Relaxed structures: R-3m PtCoO2(01-12) on Pm-3m BaZrO3(110)

3 cells of PtCoO2(01-12) on 2 of BaZrO3(110), with [01-1-1] along [1-10]; the film is strained by −0.7% and −3.7% in the plane and +2.2% along its normal. The learned potential PET-MAD placed the film on the substrate, for up to three pairs of terminations. DFT then relaxed up to 6 Å on each side of the interface, with the rest of the substrate held and the rest of the film rigid, and the same atoms of each slab alone.

The interface (14 Ba, 15 Co, 72 O, 15 Pt and 14 Zr atoms), relaxed in r2SCAN+rVV10:
130
Lattice="0 5.9322 0 -8.3894 0 0 0 0 46.08" pbc="T T F"
O -6.289 4.788 7.111
O -2.095 4.788 7.111
Ba -8.388 0.053 8.105
Ba -4.193 0.053 8.105
O -8.386 2.798 8.053
O -4.192 2.798 8.053
Zr -6.291 3.191 8.178
Zr -2.096 3.191 8.178
O -6.291 1.334 9.499
O -2.096 1.334 9.499
O -6.294 4.259 9.825
O -2.099 4.259 9.825
Zr -6.292 0.036 11.109
Zr -2.097 0.036 11.109
O -4.194 5.914 11.107
O 0.001 5.914 11.107
Ba -4.194 2.973 11.155
Ba 0.001 2.973 11.155
O -6.292 1.483 12.607
O -2.097 1.483 12.607
O -6.292 4.449 12.607
O -2.097 4.449 12.607
Ba -4.195 0 14.09
Ba 0 0 14.09
Zr -6.292 2.966 14.09
O -4.195 2.966 14.09
Zr -2.097 2.966 14.09
O 0 2.966 14.09
O -6.292 1.483 15.573
O -2.097 1.483 15.573
O -6.292 4.449 15.573
O -2.097 4.449 15.573
Zr -6.292 0 17.056
O -4.195 0 17.056
Zr -2.097 0 17.056
O 0 0 17.056
Ba -4.195 2.966 17.056
Ba 0 2.966 17.056
O -6.292 1.483 18.539
O -2.097 1.483 18.539
O -6.292 4.449 18.539
O -2.097 4.449 18.539
Ba -4.195 0 20.022
Ba 0 0 20.022
Zr -6.292 2.966 20.022
O -4.195 2.966 20.022
Zr -2.097 2.966 20.022
O 0 2.966 20.022
O -6.292 1.483 21.505
O -2.097 1.483 21.505
O -6.292 4.449 21.505
O -2.097 4.449 21.505
Ba -0.002 2.99 22.941
O -4.197 5.888 22.926
Zr -6.282 0.009 22.98
Zr -2.112 0.008 22.98
O -0.002 0.044 22.978
Ba -4.197 2.968 23.008
O -6.297 4.34 24.374
O -2.099 4.339 24.375
O -6.157 1.314 24.62
O -2.241 1.314 24.62
O -0.005 2.75 25.553
Ba -0.005 0.019 25.8
O -4.2 3.107 25.791
Zr -6.325 3.042 25.932
Zr -2.072 3.042 25.935
Ba -4.198 5.878 25.882
O -6.685 4.626 27.113
O -1.728 4.63 27.113
O -5.634 2.624 28.163
O -2.789 2.626 28.164
O -0.02 2.695 28.229
Co -4.213 3.683 28.806
Co -6.992 3.782 28.779
Co -1.433 3.783 28.781
Pt -5.609 0.791 28.904
Pt -2.818 0.793 28.906
Pt -0.019 0.885 28.978
O -5.578 4.824 29.444
O -2.849 4.825 29.444
O -0.017 4.882 29.429
O -7.018 3.206 30.637
O -1.41 3.206 30.638
O -4.213 3.191 30.651
Co -5.613 4.286 31.232
Co -2.815 4.287 31.232
Co -0.019 4.301 31.221
Pt -7.007 1.346 31.288
Pt -4.215 1.332 31.263
Pt -1.421 1.346 31.288
O -7.004 5.388 31.836
O -4.214 5.382 31.836
O -1.424 5.389 31.837
O -5.614 3.747 33.059
O -2.815 3.747 33.059
O -0.02 3.748 33.053
Pt -5.613 1.874 33.643
Pt -2.816 1.874 33.643
Pt -0.02 1.874 33.643
Co -7.011 4.84 33.642
Co -4.215 4.84 33.642
Co -1.418 4.84 33.642
O -5.612 0 34.22
O -2.815 0 34.22
O -0.019 0 34.22
O -7.011 4.29 35.438
O -4.214 4.29 35.438
O -1.418 4.29 35.438
Pt -7.012 2.41 35.995
Pt -4.215 2.41 35.995
Pt -1.419 2.41 35.995
Co -5.613 5.374 36.039
Co -2.817 5.374 36.039
Co -0.02 5.374 36.039
O -7.011 0.534 36.609
O -4.215 0.534 36.609
O -1.418 0.534 36.609
O -5.613 4.832 37.854
O -2.816 4.832 37.854
O -0.019 4.832 37.854
Co -7.01 0.062 38.408
Co -4.214 0.062 38.408
Co -1.417 0.062 38.408
Pt -5.611 2.922 38.353
Pt -2.815 2.922 38.353
Pt -0.018 2.922 38.353
O -5.613 1.088 38.999
O -2.817 1.088 38.999
O -0.02 1.088 38.999

The strained slab of R-3m PtCoO2(01-12) alone (15 Co, 30 O and 15 Pt atoms), relaxed in r2SCAN+rVV10:
60
Lattice="0 5.9322 0 -8.3894 0 0 0 0 24" pbc="T T F"
O -5.623 2.604 6.625
O -2.826 2.604 6.625
O -0.03 2.604 6.625
Co -7.021 3.627 7.215
Co -4.225 3.627 7.215
Co -1.428 3.627 7.215
Pt -5.623 0.764 7.267
Pt -2.826 0.764 7.267
Pt -0.03 0.764 7.267
O -5.623 4.783 7.779
O -2.826 4.783 7.779
O -0.03 4.783 7.779
O -7.021 3.168 9.027
O -4.225 3.168 9.027
O -1.428 3.168 9.027
Pt -7.021 1.3 9.623
Pt -4.225 1.3 9.623
Pt -1.428 1.3 9.623
Co -5.623 4.263 9.591
Co -2.826 4.263 9.591
Co -0.03 4.263 9.591
O -7.021 5.356 10.19
O -4.225 5.356 10.19
O -1.428 5.356 10.19
O -5.623 3.72 11.418
O -2.827 3.72 11.418
O -0.03 3.72 11.418
Pt -5.623 1.847 12.001
Pt -2.826 1.847 12.001
Pt -0.03 1.847 12.001
Co -7.021 4.813 12.001
Co -4.225 4.813 12.001
Co -1.428 4.813 12.001
O -5.622 5.905 12.579
O -2.826 5.905 12.579
O -0.029 5.905 12.579
O -7.021 4.263 13.797
O -4.225 4.263 13.797
O -1.428 4.263 13.797
Pt -7.022 2.382 14.354
Pt -4.225 2.382 14.354
Pt -1.429 2.382 14.354
Co -5.623 5.346 14.397
Co -2.827 5.346 14.397
Co -0.031 5.346 14.397
O -7.022 0.506 14.967
O -4.225 0.506 14.967
O -1.429 0.506 14.967
O -5.623 4.804 16.212
O -2.826 4.804 16.212
O -0.03 4.804 16.212
Pt -5.621 2.894 16.712
Pt -2.825 2.894 16.712
Pt -0.028 2.894 16.712
Co -7.021 0.034 16.766
Co -4.224 0.034 16.766
Co -1.428 0.034 16.766
O -5.623 1.061 17.358
O -2.827 1.061 17.358
O -0.03 1.061 17.358
